Relaxed structures from a DFT study of interstitial B in HfO2 (P21/c)

They can include metastable forms, forms that only their symmetry keeps from distorting, and reference structures, such as a clean host or a free molecule. Many lattices were held, and may come from another functional. Learned potentials proposed many of the starting structures, and made any amorphous part.

A supercell with the defect (1 B, 32 Hf and 64 O atoms, charge +1), relaxed in r2SCAN:
97
Lattice="1.7293 0 -10.4475 9.3624 0 5.2101 -5.1136 -10.3633 0.0068" pbc="T T T"
Hf 0.367 -2.403 -9.376
Hf -2.774 -10.155 -8.832
O 4.248 -0.77 -8.758
O -0.795 -6.144 -8.632
O 1.03 -9.019 -7.96
O 1.05 -3.841 -7.942
O 1.575 -6.504 -7.74
O 1.52 -1.328 -7.702
O -1.792 -9.475 -7.068
O 3.366 -4.312 -7.014
Hf 5.093 -5.384 -6.766
Hf -0.024 -5.416 -6.748
Hf 5.075 -0.176 -6.702
Hf 2.199 -7.988 -6.308
Hf 2.179 -2.816 -6.285
Hf 7.269 -2.802 -6.342
O 3.924 -6.906 -6.052
O 3.902 -1.704 -6.071
O -1.207 -6.899 -6.008
O 5.725 -3.933 -5.352
O 0.61 -9.113 -5.34
O 5.764 -9.075 -5.287
O 0.617 -3.947 -5.327
O 1.116 -6.452 -5.119
O 6.247 -6.465 -5.119
O 1.107 -1.269 -5.096
O 6.215 -1.251 -5.136
O -2.176 -8.642 -4.415
O 2.916 -8.626 -4.413
O 8.029 -3.473 -4.442
O 2.917 -3.438 -4.396
Hf -0.457 -7.56 -4.119
Hf 4.619 -7.516 -4.143
Hf -0.462 -2.389 -4.127
Hf 4.645 -2.356 -4.121
Hf -3.338 -10.159 -3.683
Hf 1.744 -10.164 -3.685
Hf 1.738 -4.969 -3.698
Hf 6.866 -4.983 -3.712
O -1.646 -6.074 -3.381
O 3.478 -6.015 -3.44
O 3.498 -0.84 -3.43
O 8.619 -0.844 -3.439
O 0.205 -9.023 -2.727
O 5.198 -8.989 -2.683
O 5.301 -3.858 -2.74
O 0.172 -3.849 -2.714
O 0.671 -6.508 -2.506
O 5.786 -6.517 -2.515
O 5.82 -1.351 -2.529
O 0.676 -1.335 -2.485
O -2.614 -9.475 -1.815
O 2.483 -9.533 -1.782
O 2.445 -4.396 -1.771
O 7.633 -4.338 -1.843
Hf -0.901 -5.393 -1.517
Hf 4.223 -5.387 -1.534
Hf 9.295 -0.227 -1.481
Hf 4.21 -0.197 -1.432
Hf 1.372 -7.968 -1.125
Hf 6.425 -7.963 -1.06
Hf 1.33 -2.819 -1.106
Hf 6.455 -2.814 -1.133
O 3.145 -1.922 -0.975
O 3.105 -6.933 -0.827
O 8.192 -1.775 -0.834
O -2.084 -6.919 -0.747
O 4.872 -9.117 -0.086
O -0.121 -8.992 -0.132
O -0.247 -3.913 -0.104
O 4.878 -3.923 -0.121
O 0.275 -6.385 0.108
O 5.376 -6.424 0.108
O 5.512 -1.295 0.068
O 0.206 -1.238 0.116
B -2.1 -10.251 0.717
O -2.836 -9.028 0.75
O 2.097 -8.624 0.829
O 7.2 -3.488 0.783
O 2.064 -3.369 0.835
Hf 3.862 -2.376 0.976
Hf 3.798 -7.555 1.085
Hf -1.201 -7.49 1.083
Hf 0.895 -10.142 1.493
Hf 6.021 -4.961 1.516
Hf 0.925 -4.909 1.525
O 2.645 -6 1.773
O 7.729 -0.869 1.793
O 4.428 -9.025 2.526
O 4.449 -3.828 2.467
O 4.937 -6.527 2.719
O 4.828 -1.306 2.677
O 1.616 -9.51 3.417
O 6.737 -4.318 3.421
Hf 8.456 -0.224 3.679
Hf 5.556 -7.98 4.087
O 7.268 -1.731 4.385

A supercell with the defect (1 B, 32 Hf and 64 O atoms, charge +1), relaxed in HSE06:
97
Lattice="1.7293 0 -10.4475 9.3624 0 5.2101 -5.1136 -10.3633 0.0068" pbc="T T T"
Hf -2.772 -10.156 -8.832
O 4.249 -0.77 -8.764
O -0.8 -6.152 -8.617
O 1.039 -9.021 -7.969
O 1.061 -3.839 -7.949
O 1.562 -6.504 -7.732
O 1.514 -1.32 -7.695
O -1.785 -9.465 -7.079
O 3.375 -4.297 -7.028
Hf 5.087 -5.385 -6.766
Hf -0.03 -5.415 -6.748
Hf 5.072 -0.175 -6.702
Hf 2.204 -7.989 -6.306
Hf 2.184 -2.816 -6.284
Hf 7.271 -2.805 -6.343
O 3.894 -1.69 -6.058
O -1.218 -6.882 -5.991
O 3.913 -6.89 -6.034
O 5.735 -3.932 -5.362
O 0.619 -9.112 -5.35
O 5.777 -9.074 -5.291
O 0.628 -3.946 -5.334
O 1.104 -6.455 -5.11
O 6.236 -6.466 -5.112
O 1.097 -1.271 -5.088
O 6.203 -1.252 -5.13
O 8.039 -3.49 -4.463
O -2.166 -8.657 -4.429
O 2.928 -8.643 -4.432
O 2.927 -3.452 -4.413
Hf 9.723 -2.403 -4.168
Hf -0.461 -7.559 -4.117
Hf 4.616 -7.516 -4.143
Hf -0.468 -2.39 -4.127
Hf 4.641 -2.353 -4.121
Hf -3.334 -10.159 -3.681
Hf 1.748 -10.165 -3.685
Hf 1.742 -4.969 -3.699
Hf 6.871 -4.982 -3.714
O -1.657 -6.091 -3.363
O 3.467 -6.034 -3.423
O 3.486 -0.856 -3.414
O 8.607 -0.864 -3.42
O 0.219 -9.021 -2.736
O 5.207 -8.991 -2.69
O 0.181 -3.852 -2.722
O 5.312 -3.859 -2.749
O 0.661 -6.505 -2.497
O 5.777 -6.515 -2.508
O 0.664 -1.335 -2.476
O 5.812 -1.348 -2.524
O 7.645 -4.32 -1.863
O -2.607 -9.462 -1.823
O 2.496 -9.515 -1.801
O 2.457 -4.378 -1.791
Hf -0.906 -5.395 -1.516
Hf 4.22 -5.389 -1.536
Hf 9.292 -0.226 -1.481
Hf 4.205 -0.197 -1.426
Hf 1.376 -7.97 -1.125
Hf 6.431 -7.965 -1.058
Hf 1.333 -2.822 -1.107
Hf 6.459 -2.812 -1.135
O 3.133 -1.909 -0.955
O 3.091 -6.912 -0.808
O 8.181 -1.757 -0.816
O -2.094 -6.908 -0.731
O 4.883 -9.115 -0.092
O -0.113 -8.99 -0.139
O -0.238 -3.911 -0.111
O 4.886 -3.92 -0.13
O 0.261 -6.385 0.119
O 5.366 -6.428 0.115
O 5.505 -1.302 0.071
O 0.189 -1.238 0.125
B -2.095 -10.247 0.723
O -2.831 -9.034 0.749
O 2.11 -8.645 0.808
O 7.212 -3.507 0.763
O 2.073 -3.385 0.821
Hf 3.862 -2.379 0.972
Hf 3.792 -7.555 1.085
Hf -1.205 -7.487 1.086
Hf 0.896 -10.142 1.491
Hf 6.028 -4.962 1.514
Hf 0.928 -4.908 1.527
O 2.633 -6.018 1.792
O 7.716 -0.888 1.811
O 4.438 -9.027 2.521
O 4.461 -3.833 2.457
O 4.926 -6.528 2.727
O 4.815 -1.308 2.682
O 1.625 -9.493 3.398
O 6.749 -4.303 3.402
Hf 8.45 -0.227 3.678
Hf 5.558 -7.979 4.085
O 7.254 -1.715 4.402

A supercell with the defect (1 B, 32 Hf and 64 O atoms, charge +1), relaxed in PBEsol:
97
Lattice="1.7293 0 -10.4475 9.3624 0 5.2101 -5.1136 -10.3633 0.0068" pbc="T T T"
Hf 0.37 -2.397 -9.375
Hf -2.774 -10.152 -8.835
O 4.231 -0.792 -8.729
O -0.796 -6.146 -8.632
O 1.019 -9.021 -7.957
O 1.053 -3.841 -7.941
O 1.577 -6.507 -7.742
O 1.518 -1.33 -7.703
O -1.79 -9.475 -7.068
O 3.372 -4.308 -7.018
Hf 5.097 -5.389 -6.766
Hf -0.018 -5.423 -6.749
Hf 5.076 -0.183 -6.693
Hf 2.199 -7.992 -6.309
Hf 2.176 -2.822 -6.286
Hf 7.267 -2.809 -6.343
O 3.897 -1.702 -6.059
O -1.209 -6.9 -6.006
O 3.92 -6.903 -6.05
O 5.726 -3.934 -5.351
O 0.612 -9.113 -5.335
O 5.77 -9.073 -5.29
O 0.619 -3.949 -5.326
O 1.114 -6.452 -5.119
O 6.248 -6.465 -5.123
O 1.109 -1.268 -5.096
O 6.215 -1.252 -5.135
O -2.176 -8.643 -4.413
O 2.922 -8.628 -4.417
O 8.032 -3.474 -4.445
O 2.921 -3.441 -4.4
Hf -0.457 -7.553 -4.118
Hf 4.622 -7.51 -4.143
Hf -0.463 -2.383 -4.127
Hf 4.647 -2.354 -4.122
Hf -3.341 -10.156 -3.681
Hf 1.745 -10.159 -3.688
Hf 1.736 -4.963 -3.699
Hf 6.867 -4.98 -3.715
O -1.651 -6.075 -3.379
O 3.475 -6.017 -3.436
O 3.497 -0.843 -3.422
O 8.618 -0.843 -3.438
O 0.205 -9.023 -2.726
O 5.199 -8.987 -2.683
O 5.305 -3.858 -2.74
O 0.171 -3.849 -2.712
O 0.67 -6.508 -2.507
O 5.786 -6.518 -2.517
O 0.67 -1.336 -2.488
O 5.817 -1.349 -2.531
O -2.609 -9.485 -1.804
O 2.486 -9.533 -1.787
O 2.454 -4.384 -1.779
O 7.64 -4.341 -1.848
Hf -0.901 -5.398 -1.517
Hf 4.226 -5.391 -1.533
Hf 9.299 -0.232 -1.482
Hf 4.225 -0.204 -1.438
Hf 1.371 -7.973 -1.127
Hf 6.422 -7.969 -1.061
Hf 1.324 -2.822 -1.105
Hf 6.457 -2.824 -1.137
O 3.129 -1.895 -0.961
O 3.099 -6.928 -0.824
O 8.196 -1.779 -0.836
O -2.088 -6.92 -0.745
O 4.872 -9.118 -0.085
O -0.133 -8.989 -0.139
O -0.247 -3.912 -0.103
O 4.877 -3.918 -0.125
O 0.275 -6.383 0.106
O 5.371 -6.423 0.105
O 5.531 -1.302 0.053
O 0.203 -1.237 0.113
B -2.068 -10.264 0.775
O -2.817 -9.047 0.753
O 2.089 -8.627 0.823
O 7.205 -3.493 0.777
O 2.072 -3.373 0.826
Hf 3.868 -2.355 0.971
Hf 3.794 -7.554 1.084
Hf -1.198 -7.486 1.082
Hf 0.871 -10.145 1.486
Hf 6.016 -4.955 1.514
Hf 0.927 -4.902 1.523
O 2.642 -6.004 1.777
O 7.718 -0.872 1.793
O 4.431 -9.027 2.524
O 4.451 -3.825 2.467
O 4.936 -6.532 2.716
O 4.83 -1.305 2.681
O 1.614 -9.508 3.408
O 6.739 -4.318 3.418
Hf 8.452 -0.229 3.675
Hf 5.556 -7.987 4.083
O 7.264 -1.73 4.388

A supercell with the defect (1 B, 32 Hf and 64 O atoms, charge +1), relaxed in RPBE:
97
Lattice="1.7293 0 -10.4475 9.3624 0 5.2101 -5.1136 -10.3633 0.0068" pbc="T T T"
Hf 0.371 -2.402 -9.376
Hf -2.783 -10.153 -8.829
O -0.785 -6.132 -8.658
O 4.234 -0.785 -8.742
O 1.008 -9.016 -7.949
O 1.036 -3.845 -7.936
O 1.596 -6.508 -7.752
O 1.527 -1.342 -7.707
O -1.808 -9.497 -7.041
O 3.35 -4.342 -6.987
Hf -0.016 -5.42 -6.751
Hf 5.101 -5.384 -6.768
Hf 5.075 -0.18 -6.696
Hf 2.196 -7.988 -6.308
Hf 2.175 -2.82 -6.284
Hf 7.265 -2.8 -6.342
O 3.946 -6.937 -6.087
O 3.917 -1.734 -6.089
O -1.186 -6.933 -6.038
O 0.597 -9.116 -5.326
O 5.75 -9.074 -5.282
O 0.602 -3.953 -5.317
O 5.709 -3.937 -5.342
O 6.266 -6.465 -5.128
O 1.13 -6.447 -5.129
O 1.122 -1.265 -5.105
O 6.231 -1.249 -5.142
O -2.201 -8.605 -4.38
O 2.892 -8.589 -4.378
O 2.894 -3.407 -4.362
O 8.008 -3.44 -4.407
Hf -0.455 -7.559 -4.119
Hf 4.619 -7.512 -4.144
Hf -0.458 -2.386 -4.128
Hf 4.648 -2.359 -4.121
Hf -3.341 -10.16 -3.684
Hf 1.741 -10.163 -3.686
Hf 1.733 -4.968 -3.696
Hf 6.863 -4.985 -3.712
O 3.501 -5.974 -3.475
O 3.524 -0.806 -3.464
O 8.647 -0.801 -3.478
O -1.626 -6.037 -3.413
O 0.189 -9.021 -2.716
O 5.183 -8.981 -2.672
O 5.289 -3.857 -2.731
O 0.158 -3.841 -2.704
O 0.684 -6.513 -2.516
O 5.799 -6.522 -2.525
O 5.834 -1.356 -2.539
O 0.691 -1.335 -2.494
O -2.63 -9.508 -1.79
O 7.614 -4.375 -1.812
O 2.455 -9.573 -1.745
O 2.421 -4.43 -1.734
Hf -0.899 -5.391 -1.518
Hf 4.224 -5.385 -1.533
Hf 9.296 -0.228 -1.481
Hf 4.221 -0.201 -1.437
Hf 1.37 -7.967 -1.125
Hf 6.42 -7.961 -1.059
Hf 1.328 -2.814 -1.104
Hf 6.456 -2.82 -1.135
O 3.166 -1.941 -1.01
O 3.134 -6.975 -0.867
O 8.221 -1.817 -0.874
O -2.066 -6.943 -0.775
O 4.857 -9.123 -0.076
O -0.135 -8.997 -0.13
O -0.26 -3.915 -0.095
O 4.867 -3.925 -0.113
O 0.293 -6.382 0.095
O 5.388 -6.415 0.098
O 5.535 -1.287 0.055
O 0.223 -1.234 0.105
B -2.09 -10.263 0.74
O -2.832 -9.031 0.765
O 7.181 -3.453 0.816
O 2.066 -8.581 0.867
O 2.051 -3.337 0.855
Hf 3.864 -2.361 0.971
Hf 3.8 -7.556 1.084
Hf -1.194 -7.492 1.078
Hf 0.884 -10.143 1.494
Hf 6.014 -4.956 1.518
Hf 0.929 -4.906 1.521
O 2.673 -5.963 1.736
O 7.752 -0.831 1.758
O 4.414 -9.021 2.532
O 4.434 -3.816 2.476
O 4.953 -6.531 2.708
O 4.844 -1.303 2.671
O 1.592 -9.544 3.452
O 6.713 -4.35 3.456
Hf 8.459 -0.222 3.679
Hf 5.556 -7.984 4.085
O 7.291 -1.765 4.351
